Relaxed structures: amorphous As19Si18Se45Te18

A learned potential made each cell by melting and quenching, and DFT then relaxed it at 0 K.

A cell of the glass, with its volume free (As18Se44Si18Te18), relaxed in r2SCAN+rVV10:
98
Lattice="14.6703 0 0 0 14.6703 0 0 0 14.6703" pbc="T T T"
As 14.322 7.063 0.045
As 7.904 6.894 0.095
Se 12.192 1.42 0.239
Si 3.532 12.146 0.312
Se 8.375 4.544 0.427
As 10.888 9.371 0.384
As 5.429 7.065 0.706
Se 5.749 11.833 0.785
Se 2.858 14.234 0.984
Se 5.789 1.58 1.067
Si 6.321 3.807 1.136
Se 2.229 10.428 1.061
Se 11.916 12.851 1.532
Si 11.318 0.337 2.028
As 11.35 6.359 2.016
Se 9.054 0.672 2.198
Se 10.108 8.376 2.485
Te 13.946 7.227 2.774
As 5.899 12.77 3.021
Se 5.867 9.176 3.103
Te 2.453 4.685 3.236
Si 2.695 14.117 3.267
As 5.819 1.447 3.511
Te 6.303 4.049 3.64
Te 2.549 7.366 3.628
As 13.813 4.778 3.832
Se 0.46 14.268 3.764
As 7.348 10.881 3.928
Se 11.968 1.024 4.113
Se 3.465 1.458 4.053
Te 3.679 11.989 4.152
Si 9.71 0.797 4.376
As 5.717 7.422 4.734
Te 8.309 6.56 4.966
Te 11.571 5.197 5.249
As 1.023 4.822 5.445
Te 12.649 11.074 5.423
Se 9.043 13.547 5.443
Se 0.527 11.053 5.471
As 11.92 7.788 5.588
Se 8.842 2.373 5.775
Si 0.655 13.318 5.861
As 9.551 8.597 6.002
Se 0.208 2.591 6.077
Te 6.801 10.947 6.491
Te 4.928 8.914 6.763
Si 8.355 0.454 6.944
Se 2.532 13.91 7.01
Se 6.1 0.268 7.304
Se 13.709 14.038 7.334
Te 0.423 8.254 7.535
Te 3.549 6.128 7.978
As 12.511 7.971 7.977
As 12.601 10.483 8.012
Se 10.272 11.23 8.115
Se 9.184 7.693 8.222
Si 0.939 0.171 8.369
Se 0.845 2.463 8.379
Se 11.465 3.319 8.633
As 0.995 5.964 8.622
Se 9.728 0.118 8.73
Se 7.574 3.136 9.25
Si 6.257 1.231 9.386
Si 9.52 9.571 9.457
Si 9.655 2.255 9.562
Te 3.663 9.742 9.971
Se 4.274 2.161 10.059
As 3.955 7.15 10.419
Se 1.555 14.224 10.503
Se 7.623 10.211 10.574
Te 12.344 13.513 10.572
Se 6.804 14.076 10.615
Si 12.065 3.366 10.835
As 1.526 6.836 10.888
Se 12.839 5.513 11.148
Se 10.861 9.037 11.26
Se 0.169 10.692 11.447
Si 14.59 12.97 11.543
Se 1.843 4.545 11.637
Se 13.77 2.196 11.835
Se 10.16 2.514 11.775
Si 2.377 10.372 12.053
Si 8.746 9.034 12.188
Se 7.83 6.947 12.332
Si 14.38 4.329 12.367
Te 4.252 1.416 12.555
Se 3.486 12.308 12.682
Se 11.123 12.925 12.743
Te 6.869 0.636 12.824
Se 5.016 8.604 13.546
Se 0.051 13.675 13.72
Si 2.805 9.076 13.971
Te 11.25 6.956 14.083
Se 8.709 10.097 14.209
Si 12.52 13.899 14.247
Te 4.576 4.818 14.34
Se 2.038 6.988 14.375
Se 14.117 4.653 14.641

A cell of the glass, with its volume free (As20Se46Si18Te18), relaxed in r2SCAN+rVV10:
102
Lattice="14.719 0 0 0 14.719 0 0 0 14.719" pbc="T T T"
Se 11.569 5.731 0.032
Se 2.87 4.305 0.126
Se 5.552 13.358 0.341
Se 11.655 2.014 0.602
As 9.618 10.861 0.646
Te 0.765 1.13 1.111
Se 7.912 4.163 1.116
Si 6.668 6.11 1.069
Se 4.483 9.683 1.124
Se 7.972 7.986 1.218
Se 10.459 12.995 1.384
Si 5.16 11.715 1.873
Si 3.937 4.101 2.116
Se 14.132 12.209 2.144
Te 12.532 9.284 2.221
As 5.261 2.147 2.301
Se 1.297 8.881 2.633
Se 5.083 6.038 2.753
Si 14.317 14.359 2.806
Se 7.171 11.478 2.929
Si 3.155 9.985 3.008
Se 3.383 12.283 3.193
As 11.905 12.287 3.164
As 7.13 3.39 3.322
As 7.124 9.053 3.28
Se 8.653 1.447 3.467
Se 12.221 0.055 3.591
Se 2.296 3.649 3.625
Te 10.786 7.647 3.627
As 3.851 1.9 4.395
Se 9.256 9.448 4.472
Se 1.069 14.638 4.569
As 2.511 7.419 5.04
Se 4.048 9.301 5.014
Se 14.223 6.438 5.287
As 0.462 8.743 5.43
Si 8.138 0.663 5.543
Te 8.96 5.55 5.516
As 14.272 1.313 5.847
Se 5.013 3.426 5.904
Se 5.975 14.594 5.857
Te 9.837 13.593 6.038
Te 6.641 6.976 6.063
Te 1.424 2.891 6.914
Si 6.023 1.8 7.148
As 8.063 11.961 7.096
Se 12.498 4.015 7.212
Te 2.7 12.763 7.212
Se 8.256 2.157 7.283
Si 13.297 6.157 7.325
Se 3.231 6.64 7.264
Te 13.241 12.275 7.258
Se 11.659 7.793 7.636
Si 9.709 6.62 7.697
Se 0.748 9.428 7.817
As 7.98 8.277 8.007
As 14.31 14.642 7.951
Te 4.403 10.759 8.195
Se 9.732 10.803 8.495
Se 5.846 4.861 8.632
Si 1.696 7.559 8.626
Te 12.118 0.887 9.054
Se 14.69 6.103 9.149
Se 5.041 1.345 9.184
As 11.502 12.402 9.197
Se 9.727 4.96 9.269
Te 0.846 2.488 9.525
As 12.992 3.307 9.502
As 7.517 12.163 9.551
As 2.588 13.921 9.56
Si 7.613 5.295 10.031
As 4.814 12.589 10.027
Si 5.427 3.336 10.255
Se 8.566 14.139 10.283
As 13.462 8.65 10.353
Te 7.305 7.762 10.492
Se 0.834 12.752 10.781
Te 2.696 7.783 10.896
Te 12.277 10.92 11.231
Se 7.348 3.533 11.502
Se 12.009 7.123 11.516
Se 3.655 3.861 11.589
As 0.683 9.21 11.913
Se 4.537 11.222 11.971
Se 10.644 3.026 12.14
Si 9.091 13.598 12.487
Se 3.408 0.096 12.558
Se 11.33 14.012 12.663
Si 1.377 13.715 12.807
Se 14.106 4.13 12.964
Te 8.342 11.299 13.056
Si 13.223 6.265 13.228
Si 10.472 1.227 13.533
Si 3.96 12.81 13.535
Se 14.45 0.36 13.591
As 4.947 4.003 13.631
Se 5.766 6.318 13.698
Si 12.03 3.703 13.835
Se 8.311 0.568 13.862
Te 0.257 7.83 14.072
Te 11.691 9.626 14.336
Se 1.941 12.139 14.366

A cell of the glass, with its volume free (As18Se44Si18Te18), relaxed in r2SCAN+rVV10:
98
Lattice="14.4751 0 0 0 14.4751 0 0 0 14.4751" pbc="T T T"
As 6.104 4.398 0.021
As 9.658 8.669 0.032
Te 9.846 11.401 0.014
Si 13.854 7.956 0.057
Si 13.638 4.315 0.235
As 3.165 12.69 0.409
Si 5.12 2.208 0.526
Te 13.506 13.808 0.823
Se 9.712 5.647 1.027
Se 2.92 1.841 1.13
Se 12.305 2.919 1.499
Se 0.915 5.041 1.519
As 6.615 13.856 1.537
As 6.673 9.914 1.571
Se 1.531 11.281 1.55
Te 9.88 0.073 1.917
As 9.079 9.896 2.12
Se 6.455 1.679 2.311
Se 6.055 5.095 2.348
Se 13.721 8.348 2.3
Si 11.044 4.489 2.531
Te 4.52 12.678 2.65
Si 8.275 5.412 2.789
Si 14.268 6.292 3.085
As 12.085 13.856 3.091
As 3.459 1.364 3.449
As 6.037 8.321 3.427
Se 8.158 13.269 3.356
Se 9.363 3.658 3.828
Te 11.669 11.355 3.862
Te 1.187 0.083 4.012
Se 12.364 5.523 4.107
Te 2.532 8.952 4.077
Se 2.862 3.646 4.175
Te 8.352 7.405 4.321
Te 1.359 6.603 5.023
Se 6.01 10.021 5.131
Te 14.059 11.303 5.217
Se 6.183 3.357 5.627
Si 3.965 3.348 6.123
As 4.031 9.201 6.234
Se 12.62 1.961 6.344
Si 1.286 0.992 6.359
As 0.207 3.16 6.663
Se 8.184 12.316 6.843
Se 3.506 1.249 6.997
Se 3.254 11.393 6.967
Te 9.025 1.538 7.109
As 10.852 3.434 7.109
Se 10.975 9.589 7.154
Se 11.433 13.483 7.197
Si 13.484 12.524 7.376
Se 3.452 4.988 7.62
Te 12.653 6.064 7.658
Si 10.177 11.66 7.761
As 6.97 3.018 7.879
Se 0.667 13.97 8.007
Se 7.907 5.236 8.271
Te 14.461 8.023 8.352
Si 12.484 9.426 8.912
Se 0.414 3.049 9.093
Si 4.034 11.156 9.097
Si 7.603 12.202 9.069
Se 6.185 10.423 9.35
As 2.746 3.546 9.442
Se 13.475 11.432 9.422
As 10.67 3.309 9.593
As 10.319 6.805 9.843
Se 12.079 1.39 10.031
Se 9.571 11.491 9.973
As 12.2 5.216 10.124
Se 6.977 14.148 10.096
Se 2.864 9.601 10.335
Se 3.606 13.059 10.283
Si 7.096 5.637 10.408
Se 5.5 7.273 10.53
Se 2.247 5.398 10.933
Se 11.534 8.66 10.864
Se 5.824 3.865 11.174
Si 4.394 5.606 11.649
Si 2.975 11.403 11.728
As 8.914 14.192 11.651
Se 8.857 6.198 11.762
Si 12.175 1.848 12.274
Se 0.938 12.105 12.456
Se 10.567 3.279 12.803
Te 0.006 2.768 12.91
Te 7.68 12.221 12.957
Te 8.138 1.788 13.071
Te 11.932 13.912 13.058
Se 5.487 0.783 13.296
Se 4.293 10.934 13.523
Se 12.631 6.179 13.74
Se 1.482 8.339 13.673
Se 4.186 5.77 13.933
Te 7.139 8.267 14
Se 12.925 9.977 13.951
Si 0.684 10.476 14.042

A cell of the glass, with its volume free (As20Se46Si18Te18), relaxed in r2SCAN+rVV10:
102
Lattice="14.7726 0 0 0 14.7726 0 0 0 14.7726" pbc="T T T"
Se 12.935 2.006 0.157
Se 8.591 6.537 0.562
As 2.028 2.495 0.702
Si 9.062 4.336 0.733
Si 12.701 10.705 1.016
Te 3.187 12.107 0.958
Se 10.108 0.426 1.058
Si 12.582 7.453 1.143
As 0.253 10.171 1.122
Se 7.295 2.894 1.158
Si 12.443 3.91 1.328
Se 0.06 7.791 1.252
As 5.694 11.75 1.55
Te 6.259 14.329 1.48
Si 8.63 13.574 1.629
Se 1.11 0.534 1.806
As 4.868 4.672 1.84
Se 5.741 7.941 1.933
Si 13.89 1.552 2.194
Se 3.901 2.463 2.204
Se 10.466 3.796 2.447
Se 2.95 5.777 2.819
As 7.823 7.027 2.832
Se 13.996 3.718 3.002
Te 8.65 9.487 2.988
Se 11.746 7.056 3.239
Se 12.129 11.111 3.166
Se 12.71 0.076 3.499
Si 4.258 7.471 3.648
Se 2.687 9.136 3.739
Se 9.226 12.882 3.745
Se 1.083 12.654 3.932
As 10.987 9.184 4.118
Te 5.352 11.371 4.14
Si 14.477 14.238 4.857
Si 7.304 12.708 4.979
Se 14.344 9.397 5.26
Te 1.048 1.596 5.374
Te 4.187 0.142 5.453
Se 5.457 7.339 5.524
Se 6.763 0.073 5.607
Te 4.31 3.693 5.807
Si 1.746 8.92 5.835
Si 0.397 11.469 5.773
Se 9.789 4.046 6.087
Se 13.703 13.011 6.638
Se 8.971 7.625 6.657
Se 8.161 11.463 6.734
Te 1.71 6.622 6.873
Se 2.147 10.817 7.109
As 4.277 5.852 7.303
As 9.317 2.104 7.449
Si 9.316 5.604 7.657
Te 11.739 1.172 7.921
Te 3.715 0.233 8.147
Te 0.752 1.808 8.077
As 5.124 2.572 8.064
As 13.252 3.245 8.09
Se 12.039 9.645 8.065
As 6.283 12.118 8.115
Si 10.331 8.191 8.419
Se 5.326 9.963 8.757
Se 7.534 4.966 8.925
Se 11.078 6.127 9.051
Se 10.636 12.9 9.125
Se 3.989 4.044 9.487
As 14.686 5.879 9.639
As 8.931 3.128 9.716
Si 10.884 10.714 9.732
Se 9.104 9.324 9.969
Te 7.14 1.246 10.071
Se 13.988 13.819 10.267
Se 7.232 12.382 10.353
Te 13.259 3.59 10.762
Se 14.09 7.861 10.768
Si 5.547 10.909 10.839
Se 2.742 8.641 10.905
Si 11.931 13.169 11.01
As 1.9 5.442 11.058
As 1.981 1.669 11.42
Te 3.634 12.369 11.58
As 4.715 7.528 11.783
Se 11.897 11.005 11.76
As 0.7 3.636 12.243
As 1.167 7.485 12.378
Se 6.167 9.406 12.447
Te 0.477 14.523 12.406
Se 10.931 14.689 12.389
Te 7.125 0.541 12.794
Se 6.07 4.55 12.778
Te 0.592 10.672 13.331
Se 9.551 3.681 13.362
As 3.205 10.665 13.533
Te 3.447 1.308 13.595
Si 7.387 2.886 13.646
Se 3.767 7.148 13.982
As 4.08 4.717 14.157
Si 10.749 13.567 14.374
Se 12.491 5.576 14.559
Se 12.857 12.72 14.689
Se 11.466 9.078 14.771
Se 9.117 12.015 14.75

A cell of the glass, with its volume free (As18Se44Si18Te18), relaxed in r2SCAN+rVV10:
98
Lattice="14.5689 0 0 0 14.5689 0 0 0 14.5689" pbc="T T T"
Te 4.28 12.366 0.119
Si 9.701 13.445 0.113
Se 11.93 10.494 0.431
Se 11.79 14.252 0.446
Si 11.648 4.828 0.799
Si 9.198 2.057 1.073
Se 8.62 8.836 1.253
Se 4.431 0.569 1.369
Te 1.494 12.649 1.642
Si 2.139 0.521 1.689
Se 13.229 3.427 1.73
Si 10.129 10.477 1.803
Se 6.755 5.907 1.871
As 0.206 5.215 2.026
Se 8.931 12.467 2.031
As 11.167 1.258 2.165
Se 11.012 6.302 2.384
Se 3.742 4.024 2.473
As 13.328 10.299 2.46
Te 5.213 11.3 2.753
Te 7.37 2.069 2.866
As 13.221 7.001 2.96
Si 5.938 4.208 3.06
As 5.771 7.726 3.32
Te 13.803 12.677 3.423
As 7.963 8.863 3.587
Se 1.322 1.327 3.663
Te 11.221 9.991 4.035
As 4.095 13.326 4.009
As 10.078 0.472 4.299
As 3.183 2.705 4.443
Te 9.779 3.061 4.702
Se 8.805 6.964 4.963
As 3.392 9.885 5.077
Se 5.728 10.149 5.24
Se 6.171 14.019 5.16
Si 6.581 6.598 5.29
As 1.485 4.273 5.373
Se 5.975 4.392 5.354
Te 12.786 6.207 5.421
As 2.596 6.504 5.366
Te 12.401 0.41 5.607
Se 2.782 12.174 5.671
Te 12.372 3.321 5.985
Te 0.478 7.614 6.573
Te 12.131 12.544 7.077
Si 5.522 13.958 7.323
Se 6.013 7.257 7.394
As 9.564 12.265 7.408
Te 9.491 9.643 7.499
As 3.635 6.736 7.631
Te 2.86 9.262 7.633
Te 3.14 0.126 7.67
Te 1.419 3.499 7.86
Se 9.396 5.716 8.124
As 3.867 2.617 8.191
Se 6.082 11.943 8.288
Se 6.921 0.788 8.502
Te 11.819 8.9 8.859
Se 12.702 1.629 9.127
Se 0.396 11.429 9.387
Si 10.902 6.653 9.571
Si 7.245 13.373 9.65
Se 12.755 5.304 9.779
Se 9.45 12.876 9.751
Si 8.735 4.955 10.194
Se 6.47 4.889 10.315
Si 11.907 3.277 10.495
Se 3.642 2.917 10.585
Se 9.627 2.912 10.646
Se 0.876 8.036 10.722
Se 3.641 10.749 10.81
Si 1.428 10.226 11.032
Se 1.047 0.151 11.12
Si 13.432 0.823 11.127
As 5.923 2.762 11.348
Si 14.546 12.7 11.267
Se 9.624 6.636 11.474
Te 7.098 9.617 11.635
Se 12.422 13.39 11.588
Se 6.321 13.601 11.711
Se 4.248 7.115 12.147
Si 4.673 9.37 12.301
Se 12.897 2.593 12.46
Si 2.005 7.148 12.523
Se 1.345 4.99 12.757
Se 0.558 11.217 12.895
Se 9.616 11.924 12.972
As 7.187 11.776 13.119
Se 5.125 3.417 13.58
Se 12.481 6.042 13.606
As 3.847 1.353 13.674
Se 8.319 0.619 14.087
Si 0.065 6.037 14.369
Se 1.624 1.918 14.515
Se 9.718 3.953 14.466
Se 1.175 8.049 14.463
Se 4.155 9.747 14.453

A cell of the glass, with its volume free (As20Se46Si18Te18), relaxed in r2SCAN+rVV10:
102
Lattice="14.7653 0 0 0 14.7653 0 0 0 14.7653" pbc="T T T"
As 3.048 8.129 0.249
Se 8.463 13.988 0.249
Se 0.811 1.093 0.893
As 9.074 6.452 0.991
Te 11.254 3.302 1.081
Te 12.682 7.085 1.073
Se 10.526 8.413 1.222
Se 5.199 0.35 1.336
Te 1.935 10.411 1.288
Si 10.168 12.964 1.375
Si 1.9 2.976 1.553
Si 4.244 13.04 1.652
Se 0.611 4.833 1.798
As 4.985 8.215 1.852
Se 12.002 14.203 1.941
Se 7.114 3.915 2.288
Se 5.68 11.429 2.374
As 11.826 5.257 2.809
Se 4.255 6.113 2.831
Te 13.276 11.157 3.025
Se 9.279 11.694 3.033
As 3.816 9.992 3.231
Si 4.066 0.731 3.275
Se 2.754 13.629 3.334
Te 1.166 8.212 3.356
Se 3.032 2.749 3.512
As 13.897 4.031 3.514
As 8.365 2.421 3.681
Si 6.227 5.411 3.788
Se 7.723 7.181 3.942
As 11.777 0.632 4.061
Si 11.166 11.523 4.345
Te 14.381 0.899 4.483
As 12.234 7.971 4.501
As 14.177 9.478 4.844
Se 9.745 3.953 5.011
Se 5.292 0.544 5.196
As 0.187 5.468 5.309
Si 6.715 2.326 5.384
Se 5.701 4.362 5.766
Se 4.693 8.344 5.808
Te 11.104 13.55 5.847
As 7.144 8.555 5.86
Te 10.825 9.651 6
Se 5.861 11.98 6.308
Te 14.531 13.517 6.296
Te 12.746 6.301 6.509
Se 2.207 10.853 6.595
As 2.384 13.282 6.648
Te 0.918 3.453 6.872
Si 9.695 2.891 7.036
Si 4.404 10.32 6.95
Se 7.917 1.452 7.142
Se 8.066 6.855 7.309
Se 11.697 1.862 7.527
As 2.987 4.73 8.023
Si 6.492 11.711 8.48
Te 4.158 2.49 8.774
Se 9.632 4.352 8.8
Se 8.706 11.188 8.791
Se 2.639 13.794 9.029
Se 5.087 10.037 9.109
Si 11.58 3.289 9.308
Se 13.781 8.921 9.292
Se 13.783 12.469 9.255
Se 13.307 4.732 9.533
Se 14.566 1.324 9.561
As 6.34 3.572 9.828
Te 7.689 7.369 9.761
Se 2.454 7.712 9.847
Se 6.338 13.512 9.877
Si 0.572 13.991 9.979
Te 5.351 5.995 10.271
Te 2.056 5.237 10.419
Si 14.585 10.707 10.429
Se 2.099 10.854 10.699
Si 8.197 12.42 10.657
Se 11.345 2.23 11.344
Te 10.83 7.551 11.376
Si 13.132 8.46 11.439
Se 9.85 13.774 11.405
Si 13.556 1.646 11.593
As 12.375 5.391 11.756
As 2.083 8.763 11.94
Te 5.742 2.297 12.046
As 0.845 13.582 12.322
Se 2.608 0.535 12.353
Se 14.263 6.757 12.436
Se 13.592 10.43 12.485
Se 7.814 11.146 12.524
As 8.6 4.71 12.627
Se 14.7 3.28 12.718
Se 13.476 14.547 12.888
Se 4.221 8.907 13.103
Si 9.31 12.67 13.339
Se 7.886 2.58 13.452
Si 1.579 2.014 13.707
Te 7.264 6.656 13.8
As 10.588 5.252 14.196
Se 11.086 11.756 14.427
Se 3.125 3.525 14.465
Se 3.21 12.287 14.564
